Relaxed structures from a DFT study of interstitial Mo in In4AsP3 (P-43m)

They can include metastable forms and reference structures, such as a clean host or a free molecule. Learned potentials proposed many of the starting structures, and made any amorphous part.

A periodic cell (As6In24MoP18, charge +4, atomic moments summing to 1.7 μB), relaxed in r2SCAN+rVV10:
49
Lattice="-5.9341 -5.9341 5.9341 -5.9341 5.9341 5.9341 -5.9341 0 -11.8683" pbc="T T T"
In -7.512 1.507 -7.437
As -5.896 0.078 -5.984
As -11.872 -0.034 -5.893
P -8.952 2.966 -5.947
P -8.827 -3.027 -5.834
In -10.383 1.507 -4.45
In -10.624 -4.382 -4.397
In -7.44 -1.275 -4.419
P -2.977 -0.014 -2.986
P -11.858 3.016 -3.037
P -11.98 -2.89 -2.907
P -8.943 0.076 -2.919
P -5.922 2.962 -2.922
In -13.375 1.522 -1.7
In -10.297 -1.57 -1.573
In -7.406 1.502 -1.477
In -4.328 -1.45 -1.416
In -10.433 4.333 -1.438
In -7.487 -4.386 -1.259
As -5.944 -0.028 0.009
As -0.047 0.001 -0.037
P -8.824 3.016 -0.014
P -8.959 -2.887 0.104
As -11.912 0.083 0.052
In -13.363 -1.679 1.494
In -1.548 -1.475 1.476
Mo -13.41 1.507 1.533
In -10.151 1.524 1.518
In -4.443 1.504 1.516
In -7.397 4.448 1.549
In -10.374 -4.423 1.558
In -7.413 -1.474 1.57
P -14.798 0.113 2.924
P -11.97 2.9 2.889
P -5.958 -3.007 2.983
P -8.866 0.003 3.029
P -2.973 -0.016 2.97
P -5.926 2.965 2.98
In -4.53 -1.448 4.343
In -7.508 -4.412 4.436
In -10.362 -1.49 4.439
In -7.387 1.513 4.45
P -8.945 -2.97 5.939
P -8.889 2.928 5.938
As -11.845 0 5.962
In -7.522 -1.489 7.417
In -10.376 1.538 7.445
P -8.954 0.004 8.884
In -10.38 -1.492 10.356

A periodic cell (As6In24MoP18, charge +2, atomic moments summing to 1.7 μB), relaxed in r2SCAN+rVV10:
49
Lattice="-5.9341 -5.9341 5.9341 -5.9341 5.9341 5.9341 -5.9341 0 -11.8683" pbc="T T T"
P -8.884 0.016 -8.872
In -7.491 1.572 -7.386
As -5.946 0.021 -5.951
P -8.9 -3.001 -5.935
As -11.855 0.023 -5.921
P -8.897 3.205 -5.938
In -10.307 1.572 -4.486
In -7.424 -1.511 -4.418
In -13.393 -1.442 -4.38
In -10.469 -4.246 -4.312
P -11.799 3.049 -3.056
P -5.927 -2.941 -2.961
P -8.918 0.017 -2.997
P -11.931 -2.887 -2.883
P -2.908 -0.021 -2.93
P -14.887 -0.013 -2.819
P -5.806 2.81 -2.828
In -13.268 1.699 -1.627
In -10.34 4.492 -1.553
In -7.428 -4.41 -1.546
In -10.358 -1.462 -1.485
In -4.405 -1.52 -1.502
In -7.477 1.446 -1.458
P -8.913 -2.979 -0.021
As -17.694 -0.013 -0.02
Mo -14.83 -0.027 -0.007
As -11.978 -0.008 0.016
As -5.933 -0.05 -0.001
P -8.957 2.965 -0.045
In -7.485 4.427 1.45
In -10.295 -4.493 1.498
In -7.461 -1.52 1.502
In -1.511 -1.464 1.486
In -4.389 1.448 1.455
In -10.416 1.535 1.504
In -13.14 -1.677 1.722
P -14.781 -0.01 2.819
P -6.062 2.809 2.826
P -8.959 -0.022 2.927
P -5.941 -2.941 2.961
In -4.661 4.252 4.213
In -7.385 -4.398 4.43
In -4.443 -1.51 4.417
In -7.507 1.442 4.434
In -10.316 -1.506 4.485
As -11.867 0.005 5.936
P -8.845 -2.965 5.976
P -8.887 2.956 5.953
In -10.372 1.523 7.482

A periodic cell (As6In24MoP18, charge +2, atomic moments summing to 3.3 μB), relaxed in r2SCAN+rVV10:
49
Lattice="-5.9341 -5.9341 5.9341 -5.9341 5.9341 5.9341 -5.9341 0 -11.8683" pbc="T T T"
P -8.954 0.004 -8.814
In -10.4 -1.574 -7.395
In -7.49 1.549 -7.394
As -5.939 -0.008 -5.986
P -8.901 -3.134 -5.936
As -11.864 -0.005 -5.883
P -8.898 3.172 -5.937
In -7.405 -1.575 -4.472
In -10.309 1.55 -4.476
In -10.608 -4.292 -4.297
In -13.428 -1.431 -4.332
P -8.848 0.007 -3.054
P -11.794 3.095 -3.108
P -2.955 -0.027 -2.954
P -5.789 2.852 -2.881
P -11.936 -2.847 -2.833
P -14.893 0.025 -2.761
In -13.123 1.656 -1.643
In -10.306 4.506 -1.6
In -10.242 -1.46 -1.505
In -4.419 -1.527 -1.496
In -7.432 1.462 -1.507
P -8.903 2.991 -0.092
P -8.864 -3.01 -0.04
Mo -14.827 0.003 -0.007
As -11.793 0.027 -0.021
As -5.932 -0.033 -0.001
As -0.081 0.027 0.015
In -7.483 4.442 1.447
In -10.306 -4.496 1.46
In -7.447 -1.526 1.493
In -1.63 -1.46 1.503
In -10.295 1.55 1.498
In -4.433 1.462 1.507
In -13.073 -1.627 1.617
P -14.773 0.029 2.764
P -6.076 2.853 2.878
P -11.815 2.975 2.937
P -5.986 -2.959 2.994
P -8.909 -0.026 2.951
In -4.732 4.306 4.322
In -7.508 -4.381 4.435
In -13.319 1.516 4.352
In -10.316 -1.491 4.484
In -7.493 1.441 4.473
As -11.866 0.005 5.934
P -8.9 -2.941 6.025
P -8.938 2.924 5.972
In -10.414 1.514 7.518

A periodic cell (As6In24MoP18), relaxed in r2SCAN+rVV10:
49
Lattice="-5.9341 -5.9341 5.9341 -5.9341 5.9341 5.9341 -5.9341 0 -11.8683" pbc="T T T"
In -10.314 -1.585 -7.38
In -7.465 1.386 -7.434
P -8.726 -3.175 -6.114
P -8.91 2.919 -6.041
As -11.825 -5.837 -5.883
As -11.839 -0.046 -5.914
As -6.041 -0.099 -5.825
In -10.357 1.56 -4.485
In -4.433 1.389 -4.401
In -10.438 -4.24 -4.263
In -7.69 -1.462 -4.152
P -11.805 3.052 -3.074
P -2.943 -0.071 -2.961
P -5.851 2.91 -2.973
P -12 -2.902 -2.858
P -9.03 0.166 -2.828
In -13.297 1.453 -1.817
In -4.472 -1.571 -1.552
In -16.289 -1.434 -1.495
In -7.373 1.555 -1.492
In -10.384 4.497 -1.499
In -7.658 -4.172 -1.421
In -10.467 -1.427 -1.403
P -8.801 3.054 -0.072
As -5.938 -0.043 -0.005
As -11.974 0.148 0.101
P -9.02 -2.854 0.181
In -13.326 -1.73 1.444
In -1.508 -1.474 1.43
In -10.041 1.443 1.418
In -4.417 1.481 1.509
In -7.363 4.462 1.489
In -7.34 -1.55 1.597
Mo -13.648 1.784 1.814
P -14.706 -0.156 2.82
P -11.648 2.75 2.805
P -2.985 -0.071 2.948
P -5.863 -3.042 2.991
P -8.775 -0.049 3.013
P -5.887 2.991 2.962
In -7.454 -4.457 4.41
In -10.401 -1.443 4.405
In -7.366 1.518 4.432
As -11.953 0.109 5.843
P -8.954 -2.992 5.871
P -8.878 2.957 5.889
In -7.493 -1.572 7.367
In -10.355 1.491 7.361
P -8.925 -0.059 8.773

A periodic cell (As6In24MoP18, atomic moments summing to 1.6 μB), relaxed in r2SCAN+rVV10:
49
Lattice="-5.9341 -5.9341 5.9341 -5.9341 5.9341 5.9341 -5.9341 0 -11.8683" pbc="T T T"
In -7.428 1.459 -7.5
In -10.267 -1.603 -7.366
P -8.704 -3.173 -5.96
P -8.889 2.93 -6.035
As -11.821 -0.039 -5.938
As -6.026 -0.037 -5.893
In -10.354 1.557 -4.481
In -10.451 -4.406 -4.407
In -4.485 1.434 -4.386
In -7.582 -1.455 -4.264
P -11.894 -2.934 -2.967
P -2.983 -0.041 -2.961
P -11.786 3.051 -3.032
P -8.985 0.101 -2.9
In -13.335 1.483 -1.786
In -10.401 -1.482 -1.462
In -7.394 1.52 -1.521
In -7.618 -4.221 -1.374
In -4.385 -1.563 -1.442
In -10.35 4.444 -1.412
As -5.943 -0.035 -0.003
As -11.942 0.089 0.004
P -8.805 2.979 -0.033
P -9.01 -2.872 0.183
In -13.387 -1.616 1.45
In -10.18 1.464 1.443
In -1.478 -1.468 1.476
In -4.431 1.481 1.507
In -7.414 4.447 1.518
In -7.388 -1.499 1.602
Mo -13.445 1.661 1.917
P -14.913 -0.127 2.819
P -11.635 3.027 2.781
P -11.858 -2.963 2.961
P -5.883 -2.994 2.988
P -8.863 -0.014 3.02
P -2.974 -0.048 2.955
P -5.916 2.97 2.959
In -7.481 -4.42 4.37
In -10.416 -1.464 4.437
In -7.386 1.499 4.433
As -5.948 -5.896 5.872
P -8.948 -2.987 5.89
As -11.956 0.074 5.889
P -8.835 2.928 5.965
In -7.459 -1.551 7.363
In -10.38 1.49 7.397
P -8.926 -0.064 8.783
In -10.35 -1.488 10.343

A periodic cell (As6In24MoP18, atomic moments summing to 3 μB), relaxed in r2SCAN+rVV10:
49
Lattice="-5.9341 -5.9341 5.9341 -5.9341 5.9341 5.9341 -5.9341 0 -11.8683" pbc="T T T"
In -7.453 1.481 -7.484
In -10.343 -1.516 -7.448
As -5.925 0.016 -5.965
P -8.927 2.915 -6.002
P -8.878 -2.998 -5.923
As -11.851 -0.02 -5.933
In -10.464 -4.443 -4.413
In -7.429 -1.414 -4.404
In -10.364 1.508 -4.434
In -4.431 1.472 -4.397
In -13.367 4.408 -4.43
P -11.893 -2.948 -2.962
P -8.905 0.03 -2.954
P -2.956 -0.017 -2.962
P -5.908 2.949 -2.962
P -11.851 2.968 -2.974
In -13.366 1.49 -1.566
In -7.561 -4.256 -1.46
In -10.337 -1.519 -1.514
In -4.379 -1.523 -1.457
In -7.407 1.504 -1.515
In -10.345 4.412 -1.492
As -11.868 -0.007 0.019
As -5.936 -0.022 0.002
As -0.036 -0.009 -0.029
P -8.837 2.977 -0.038
P -8.945 -2.901 0.119
In -13.393 -1.655 1.469
In -10.224 1.514 1.482
In -4.431 1.504 1.492
In -7.418 4.452 1.492
In -7.407 -1.492 1.57
Mo -13.442 1.585 1.746
P -14.862 -0.121 2.87
P -2.969 -0.022 2.932
P -11.719 3.009 2.897
P -5.929 2.971 2.95
P -5.914 -2.989 2.978
P -8.874 0 3.001
In -7.47 -4.41 4.415
In -10.402 -1.465 4.43
In -7.409 1.511 4.43
P -8.932 -2.951 5.917
As -11.936 0.071 5.881
P -8.874 2.927 5.955
In -7.457 -1.511 7.42
In -10.382 1.483 7.424
P -8.913 -0.014 8.88
In -10.368 -1.502 10.349

A periodic cell (As6In24MoP18, charge -2), relaxed in r2SCAN+rVV10:
49
Lattice="-5.9341 -5.9341 5.9341 -5.9341 5.9341 5.9341 -5.9341 0 -11.8683" pbc="T T T"
In -7.525 1.395 -7.533
P -8.734 -2.931 -6.056
As -5.891 -0.008 -6.051
P -8.98 2.79 -6.034
In -7.408 -1.463 -4.485
In -10.358 1.409 -4.457
In -10.586 -4.167 -4.232
P -2.974 -0.107 -3.067
P -11.831 2.921 -3.051
P -5.942 -2.961 -2.996
P -8.885 -0.022 -2.965
P -5.814 2.864 -3.011
P -12.11 -2.763 -2.85
In -13.425 1.432 -1.764
In -7.541 -4.418 -1.601
In -4.439 -1.512 -1.509
In -7.403 1.489 -1.542
In -10.324 4.319 -1.539
In -10.462 -1.378 -1.447
In -15.65 -0.694 -0.659
P -8.949 -2.925 -0.06
As -5.926 -0.003 0.015
P -8.789 2.969 -0.004
As -0.199 0.162 0.127
As -11.814 0.165 0.185
Mo -14.126 0.898 1.002
In -10.292 -4.497 1.417
In -13.327 -1.858 1.385
In -7.458 -1.527 1.47
In -7.278 4.348 1.544
In -4.51 1.549 1.597
In -10.181 1.57 1.593
P -6.011 -3.036 2.922
P -3.065 -0.118 2.933
P -14.639 -0.274 2.977
P -8.802 -0.009 3.01
P -5.758 3.122 3.141
In -7.572 -4.492 4.353
In -4.493 -1.635 4.429
In -10.395 -1.456 4.39
In -7.299 1.551 4.377
P -9.023 -3.024 5.854
As -5.969 -0.086 5.938
As -11.935 0.034 5.86
P -8.902 2.917 5.867
In -7.63 -1.517 7.332
In -10.422 1.513 7.342
In -7.503 4.372 7.402
P -9.062 -0.036 8.762

A periodic cell (As6In24MoP18, charge -2, atomic moments summing to 1.6 μB), relaxed in r2SCAN+rVV10:
49
Lattice="-5.9341 -5.9341 5.9341 -5.9341 5.9341 5.9341 -5.9341 0 -11.8683" pbc="T T T"
In -7.431 1.421 -7.454
In -10.28 -1.561 -7.435
P -8.791 -3.056 -6.115
As -11.839 -0.057 -5.953
P -8.913 2.909 -6.037
As -11.795 -5.847 -5.876
As -6.013 -0.093 -5.865
In -10.383 1.547 -4.488
In -13.32 4.44 -4.465
In -4.442 1.407 -4.415
In -10.34 -4.255 -4.306
In -7.591 -1.467 -4.207
P -2.916 -0.017 -2.954
P -5.885 2.9 -2.967
P -11.817 2.997 -3.015
P -11.97 -2.918 -2.929
P -8.984 0.155 -2.891
In -13.359 1.468 -1.705
In -7.617 -4.219 -1.456
In -10.409 -1.454 -1.479
In -4.403 -1.53 -1.513
In -7.419 1.556 -1.472
In -10.344 4.485 -1.512
As -5.942 -0.028 -0.003
P -8.868 3.001 -0.018
P -9.003 -2.882 0.146
As -11.946 0.037 0.056
In -13.393 -1.691 1.495
In -10.212 1.469 1.492
In -4.419 1.499 1.485
In -7.409 4.439 1.492
In -7.391 -1.54 1.567
Mo -13.557 1.784 1.79
P -5.872 -3.005 2.947
P -14.776 -0.152 2.885
P -2.958 -0.028 2.909
P -11.632 2.875 2.949
P -8.837 -0.052 3.004
P -5.922 2.957 2.959
In -7.392 -4.441 4.412
In -10.417 -1.47 4.408
In -7.413 1.494 4.438
As -11.97 0.067 5.847
P -8.928 -2.988 5.861
P -8.855 2.955 5.941
In -7.488 -1.548 7.377
In -10.377 1.467 7.361
P -8.938 -0.06 8.809
In -10.378 -1.471 10.368

A periodic cell (As6In24MoP18, charge -4), relaxed in r2SCAN+rVV10:
49
Lattice="-5.9341 -5.9341 5.9341 -5.9341 5.9341 5.9341 -5.9341 0 -11.8683" pbc="T T T"
P -8.941 0.109 -8.836
In -7.4 1.673 -7.472
In -10.371 4.379 -7.412
In -10.126 -1.398 -7.103
P -9.14 -3.591 -6.007
As -5.883 0.205 -5.958
P -8.938 2.969 -5.863
In -8.083 -1.006 -4.989
In -10.665 -4.843 -4.398
In -10.488 1.635 -4.285
P -5.855 -2.376 -4.132
P -11.823 -2.974 -3.094
P -14.801 -0.038 -2.862
P -8.962 0.234 -2.853
P -3.095 -0.019 -2.815
P -11.914 3.086 -2.764
In -9.403 -2.277 -2.311
In -4.741 -1.814 -1.626
In -6.88 -4.045 -1.445
In -7.4 1.605 -1.422
In -10.252 4.54 -1.394
In -13.135 1.304 -1.321
As -11.533 -0.479 -0.299
As -5.935 -0.02 0.01
P -8.759 -2.973 0.124
P -8.947 2.911 0.107
In -13.308 -1.41 1.43
In -10.616 1.249 1.464
In -4.513 1.514 1.532
In -10.304 -4.349 1.58
In -7.428 -1.446 1.631
In -7.591 4.457 1.608
In -1.688 -1.586 1.673
Mo -13.558 2.19 1.816
P -14.745 0.065 2.949
P -11.855 -2.897 3.009
P -6.017 2.973 3.012
P -8.959 0.054 3.058
P -5.868 -2.845 3.174
In -7.476 -4.402 4.415
In -10.379 -1.48 4.527
In -7.555 1.595 4.543
As -6.208 5.684 5.864
P -8.919 -2.981 5.985
As -5.998 0.101 5.996
As -11.896 -0.033 6.08
P -9.044 2.944 6.093
In -7.467 -1.478 7.449
In -10.42 1.476 7.644

A periodic cell (As6In24MoP18, charge -4, atomic moments summing to 1.4 μB), relaxed in r2SCAN+rVV10:
49
Lattice="-5.9341 -5.9341 5.9341 -5.9341 5.9341 5.9341 -5.9341 0 -11.8683" pbc="T T T"
In -7.534 -1.555 -10.224
P -8.93 0.079 -8.868
In -7.416 1.645 -7.496
In -10.358 4.375 -7.421
In -10.203 -1.474 -7.251
P -9.046 -3.453 -6.072
As -5.899 0.172 -6.004
As -11.873 0.043 -5.891
P -8.923 2.956 -5.887
In -8.041 -1.014 -4.924
In -10.597 -4.693 -4.429
In -10.471 1.636 -4.317
Mo -7.693 -3.666 -3.935
P -5.895 -2.292 -3.87
P -11.856 -2.942 -3.072
P -14.799 -0.089 -2.926
P -3.11 -0.077 -2.781
P -8.998 0.243 -2.848
P -11.882 3.084 -2.789
In -9.458 -2.241 -2.202
In -4.713 -1.872 -1.488
In -13.183 1.29 -1.438
In -7.435 1.617 -1.426
In -10.221 4.563 -1.436
In -6.877 -4.067 -1.34
As -11.562 -0.366 -0.247
As -5.97 -0.015 0.009
P -8.956 2.945 0.095
P -8.806 -3.015 0.191
In -13.307 -1.425 1.41
In -10.667 1.397 1.502
In -4.503 1.499 1.505
In -10.343 -4.423 1.615
In -7.487 -1.43 1.626
In -7.591 4.423 1.639
P -14.744 0.063 2.889
P -11.885 -2.913 2.996
P -5.986 2.948 3.014
P -5.903 -2.893 3.085
P -8.995 0.086 3.051
In -7.479 -4.441 4.378
In -10.397 -1.484 4.491
In -7.506 1.538 4.523
P -8.925 -3.008 5.925
As -6.118 5.758 5.867
As -11.893 -0.087 6.108
P -8.929 2.905 6.113
In -7.472 -1.523 7.391
In -10.384 1.449 7.599

A periodic cell (As6In24MoP18, charge +6), relaxed in r2SCAN+rVV10:
49
Lattice="-5.9341 -5.9341 5.9341 -5.9341 5.9341 5.9341 -5.9341 0 -11.8683" pbc="T T T"
In -7.528 1.501 -7.445
As -5.894 0.095 -5.984
P -8.964 2.963 -5.961
As -11.884 -0.035 -5.886
P -8.79 -3.063 -5.796
In -10.388 1.498 -4.463
In -10.665 -4.382 -4.405
In -7.449 -1.23 -4.417
In -4.435 1.502 -4.356
P -2.961 -0.014 -2.989
P -11.841 3.022 -3.043
P -11.993 -2.89 -2.902
P -8.956 0.088 -2.908
P -5.909 2.962 -2.907
In -13.402 1.544 -1.757
In -10.261 -1.62 -1.617
In -7.396 1.495 -1.475
In -4.256 -1.392 -1.354
In -10.489 4.279 -1.367
In -7.466 -4.371 -1.207
As -5.951 -0.035 0.009
As -0.043 -0.012 -0.049
P -8.812 3.018 -0.014
P -8.979 -2.887 0.112
As -11.962 0.11 0.085
In -13.386 -1.746 1.516
In -1.549 -1.474 1.478
Mo -13.377 1.5 1.507
In -10.11 1.534 1.535
In -4.443 1.504 1.507
In -7.42 -1.473 1.566
In -7.384 4.445 1.565
P -14.726 0.152 2.864
P -12.012 2.871 2.86
P -5.973 -3.012 2.972
P -8.867 -0.001 3.038
P -2.972 -0.018 2.963
P -5.913 2.959 2.978
In -4.6 -1.39 4.28
In -7.506 -4.401 4.44
In -10.347 -1.494 4.442
In -7.377 1.523 4.445
P -8.946 -2.973 5.938
P -8.873 2.919 5.944
As -11.828 -0.015 5.964
In -7.533 -1.492 7.41
In -10.381 1.556 7.441
P -8.97 -0.001 8.877
In -10.382 -1.495 10.347

A periodic cell (As6In24MoP18, charge -3, atomic moments summing to 0.9 μB), relaxed in r2SCAN+rVV10:
49
Lattice="-5.9341 -5.9341 5.9341 -5.9341 5.9341 5.9341 -5.9341 0 -11.8683" pbc="T T T"
In -7.458 -1.496 -10.266
In -7.499 1.614 -7.52
As -5.904 0.17 -6.07
P -8.958 -3.121 -6.02
As -11.86 0.007 -5.904
P -8.932 2.974 -5.918
In -7.624 -1.16 -4.684
In -10.533 -4.535 -4.452
In -10.441 1.616 -4.377
In -4.445 1.466 -4.303
Mo -7.7 -3.782 -3.826
P -5.741 -2.62 -3.565
P -11.914 -2.936 -3.033
P -8.968 0.166 -2.952
P -14.813 -0.025 -2.899
P -11.859 3.061 -2.857
P -3.174 -0.129 -2.746
In -9.487 -2.301 -2.205
In -7.453 1.6 -1.51
In -10.235 4.555 -1.511
In -13.243 1.41 -1.43
In -4.736 -1.875 -1.27
In -6.928 -3.973 -1.188
As -11.634 -0.307 -0.288
As -6.021 0.042 0.038
P -8.925 2.974 0.017
P -8.919 -2.958 0.234
In -10.456 1.36 1.338
In -13.31 -1.422 1.394
In -4.499 1.535 1.504
In -7.534 -1.403 1.627
In -7.609 4.416 1.661
P -14.768 0.044 2.845
P -5.985 -2.971 2.978
P -11.897 -2.916 2.964
P -3.036 0.028 2.983
P -5.988 2.962 3.018
P -9.001 0.079 3.083
In -7.542 -4.462 4.37
In -4.451 -1.546 4.449
In -4.444 4.405 4.44
In -10.438 -1.499 4.489
In -7.471 1.522 4.512
P -8.925 -2.974 5.937
As -6.052 5.87 5.861
As -11.94 -0.107 6.093
P -8.865 2.902 6.114
In -7.484 -1.489 7.425
In -10.384 1.42 7.531

A periodic cell (As6In24MoP18, charge -1, atomic moments summing to 0.8 μB), relaxed in r2SCAN+rVV10:
49
Lattice="-5.9341 -5.9341 5.9341 -5.9341 5.9341 5.9341 -5.9341 0 -11.8683" pbc="T T T"
In -10.343 -1.593 -7.41
In -7.455 1.4 -7.436
P -8.694 -3.003 -6.121
P -8.905 2.922 -6.025
As -11.803 -5.838 -5.872
As -11.846 -0.051 -5.926
As -6.017 -0.09 -5.841
In -10.368 1.554 -4.487
In -4.428 1.403 -4.411
In -10.369 -4.252 -4.288
In -7.651 -1.444 -4.196
P -11.824 3.015 -3.053
P -2.933 -0.054 -2.963
P -5.858 2.907 -2.973
P -11.992 -2.925 -2.907
P -9.011 0.167 -2.859
In -13.329 1.478 -1.732
In -4.434 -1.588 -1.557
In -16.308 -1.463 -1.491
In -10.441 -1.457 -1.463
In -7.388 1.559 -1.487
In -10.389 4.485 -1.519
In -7.667 -4.214 -1.426
P -8.831 3.038 -0.06
As -5.925 -0.048 -0.03
As -11.942 0.075 0.061
P -9.017 -2.859 0.164
In -10.112 1.446 1.427
In -13.353 -1.693 1.483
In -1.489 -1.474 1.46
In -4.424 1.479 1.492
In -7.377 4.456 1.478
In -7.364 -1.536 1.566
Mo -13.612 1.783 1.803
P -11.656 2.796 2.832
P -14.686 -0.174 2.941
P -2.99 -0.056 2.946
P -5.895 -3.037 2.957
P -8.802 -0.049 3.002
P -5.909 2.968 2.96
In -7.435 -4.456 4.418
In -10.409 -1.45 4.406
In -7.391 1.504 4.441
As -11.949 0.101 5.845
P -8.944 -2.988 5.873
P -8.867 2.954 5.926
In -7.501 -1.551 7.385
In -10.357 1.471 7.378
P -8.929 -0.053 8.824

A periodic cell (As6In24MoP18, charge -1, atomic moments summing to 2.3 μB), relaxed in r2SCAN+rVV10:
49
Lattice="-5.9341 -5.9341 5.9341 -5.9341 5.9341 5.9341 -5.9341 0 -11.8683" pbc="T T T"
In -7.432 -1.497 -10.367
In -7.463 1.47 -7.454
P -8.791 -2.962 -6.028
P -8.907 2.958 -5.983
As -11.851 -5.888 -5.896
As -11.846 -0.021 -5.92
As -5.956 -0.003 -5.919
In -10.347 1.535 -4.454
In -7.498 -1.422 -4.356
In -10.394 -4.348 -4.334
P -2.957 -0.042 -2.958
P -11.839 2.975 -3.011
P -11.941 -2.932 -2.943
P -8.931 0.068 -2.932
In -13.345 1.492 -1.624
In -7.552 -4.33 -1.477
In -4.442 -1.572 -1.509
In -10.378 -1.498 -1.506
In -7.401 1.531 -1.518
In -10.388 4.419 -1.485
As -11.879 0.027 0.039
As -5.928 -0.011 -0.011
P -8.843 2.988 -0.041
P -8.934 -2.914 0.068
In -10.334 -4.474 1.509
In -13.385 -1.605 1.522
In -7.4 -1.514 1.532
In -10.194 1.497 1.489
In -4.419 1.502 1.502
In -7.414 4.449 1.484
Mo -13.583 1.638 1.68
P -5.927 -3.015 2.946
P -11.778 2.921 2.852
P -11.814 -2.998 2.951
P -14.829 -0.128 2.994
P -8.84 -0.03 2.999
P -2.989 -0.032 2.957
P -5.924 2.972 2.956
In -7.446 -4.449 4.418
In -4.436 -1.564 4.436
In -10.38 -1.493 4.417
In -7.399 1.506 4.439
P -8.916 -2.973 5.907
As -11.9 0.046 5.879
P -8.865 2.945 5.941
In -7.476 -1.51 7.417
In -10.356 1.487 7.408
P -8.925 -0.025 8.877
In -10.383 -1.484 10.375

A periodic cell (As6In24MoP18, charge +1, atomic moments summing to 0.9 μB), relaxed in r2SCAN+rVV10:
49
Lattice="-5.9341 -5.9341 5.9341 -5.9341 5.9341 5.9341 -5.9341 0 -11.8683" pbc="T T T"
P -8.894 -0.003 -8.883
In -7.471 1.523 -7.396
As -5.912 -0.006 -5.96
P -8.904 -2.999 -5.943
As -11.896 -0.006 -5.903
P -8.908 3.076 -5.949
In -10.328 1.524 -4.48
In -7.423 -1.519 -4.441
In -10.47 -4.246 -4.331
In -13.448 -1.441 -4.334
P -11.796 3.043 -3.059
P -5.917 -2.939 -2.969
P -8.906 -0.002 -2.996
P -11.937 -2.895 -2.885
P -2.915 -0.007 -2.93
P -5.847 2.867 -2.89
P -14.89 0.015 -2.766
In -7.427 -4.415 -1.561
In -13.239 1.698 -1.59
In -10.302 4.485 -1.582
In -10.349 -1.484 -1.483
In -4.406 -1.516 -1.501
In -7.464 1.462 -1.489
P -8.897 -2.986 -0.017
As -17.716 0.004 -0.004
Mo -14.831 -0.021 -0.011
As -11.918 0.019 -0.013
As -5.934 -0.033 -0.005
P -8.922 2.976 -0.045
In -10.307 -4.479 1.499
In -7.459 -1.512 1.5
In -1.508 -1.474 1.474
In -10.395 1.545 1.489
In -4.401 1.461 1.474
In -7.47 4.442 1.459
In -13.204 -1.652 1.609
P -14.792 0.024 2.816
P -8.951 -0.011 2.931
P -6.043 2.848 2.862
P -5.951 -2.937 2.968
In -4.619 4.235 4.306
In -4.45 -1.51 4.436
In -7.498 1.451 4.44
In -7.393 -4.395 4.454
In -10.337 -1.501 4.467
As -11.858 0.022 5.94
P -8.876 -2.954 5.975
P -8.901 2.95 5.956
In -10.36 1.52 7.515

A periodic cell (As6In24MoP18, charge +1, atomic moments summing to 2.5 μB), relaxed in r2SCAN+rVV10:
49
Lattice="-5.9341 -5.9341 5.9341 -5.9341 5.9341 5.9341 -5.9341 0 -11.8683" pbc="T T T"
P -8.918 0.021 -8.853
In -7.5 1.584 -7.391
As -5.943 0.017 -5.976
P -8.896 -3.001 -5.942
As -11.858 0.02 -5.893
P -8.897 3.222 -5.944
In -10.292 1.588 -4.487
In -7.41 -1.52 -4.441
In -13.406 -1.446 -4.354
In -10.49 -4.266 -4.342
P -11.82 3.05 -3.065
P -8.884 0.023 -3.019
P -2.944 -0.029 -2.953
P -11.907 -2.885 -2.878
P -5.799 2.831 -2.856
P -14.879 -0.019 -2.788
In -13.231 1.674 -1.594
In -10.333 4.485 -1.575
In -10.305 -1.452 -1.489
In -4.419 -1.537 -1.51
In -7.454 1.452 -1.476
P -8.923 2.977 -0.062
P -8.884 -2.99 -0.031
As -5.932 -0.053 0
As -17.786 -0.003 -0.011
Mo -14.842 -0.022 -0.008
As -11.886 -0.001 0.008
In -7.48 4.436 1.445
In -10.302 -4.489 1.47
In -7.449 -1.535 1.508
In -1.564 -1.454 1.488
In -10.345 1.519 1.491
In -4.409 1.455 1.472
In -13.121 -1.641 1.683
P -14.788 -0.016 2.803
P -6.072 2.825 2.849
P -11.843 2.969 2.944
P -5.959 -2.962 2.986
P -8.922 -0.03 2.952
In -4.695 4.285 4.252
In -7.453 -4.413 4.443
In -4.459 -1.517 4.439
In -13.363 1.504 4.359
In -10.324 -1.498 4.489
In -7.499 1.443 4.464
As -11.865 0.018 5.938
P -8.875 -2.953 5.993
P -8.919 2.943 5.964
In -10.366 1.505 7.519

A periodic cell (As6In24MoP18, charge +3, atomic moments summing to 2.4 μB), relaxed in r2SCAN+rVV10:
49
Lattice="-5.9341 -5.9341 5.9341 -5.9341 5.9341 5.9341 -5.9341 0 -11.8683" pbc="T T T"
In -7.501 1.508 -7.442
P -8.939 2.971 -5.954
P -8.865 -3.013 -5.892
As -11.879 -0.015 -5.883
As -5.934 0.068 -5.946
In -10.593 -4.376 -4.411
In -7.467 -1.322 -4.405
In -10.371 1.524 -4.444
P -2.975 -0.017 -2.988
P -11.851 3.015 -3.016
P -11.943 -2.903 -2.904
P -8.936 0.07 -2.926
In -13.377 1.531 -1.669
In -10.333 -1.503 -1.524
In -7.409 1.519 -1.494
In -10.435 4.41 -1.451
In -4.356 -1.453 -1.434
In -7.467 -4.387 -1.299
As -5.953 -0.017 0.007
As -0.047 -0.011 -0.023
As -11.897 0.072 0.045
P -8.849 3.022 -0.035
P -8.948 -2.906 0.072
In -10.366 -4.422 1.546
In -13.376 -1.645 1.51
In -1.549 -1.497 1.486
In -10.167 1.533 1.516
In -4.439 1.499 1.516
In -7.41 4.432 1.534
In -7.415 -1.498 1.556
Mo -13.454 1.553 1.569
P -14.805 0.047 2.93
P -11.914 2.905 2.913
P -11.843 -2.967 2.997
P -5.946 -3.006 2.988
P -8.86 -0.004 3.009
P -2.975 -0.023 2.974
P -5.928 2.962 2.975
In -7.495 -4.424 4.435
In -10.353 -1.491 4.436
In -4.524 -1.454 4.379
In -7.398 1.509 4.445
P -8.934 -2.975 5.94
P -8.904 2.931 5.929
As -11.849 -0.009 5.959
In -7.5 -1.507 7.431
In -10.37 1.52 7.448
P -8.936 -0.004 8.888
In -10.38 -1.492 10.355
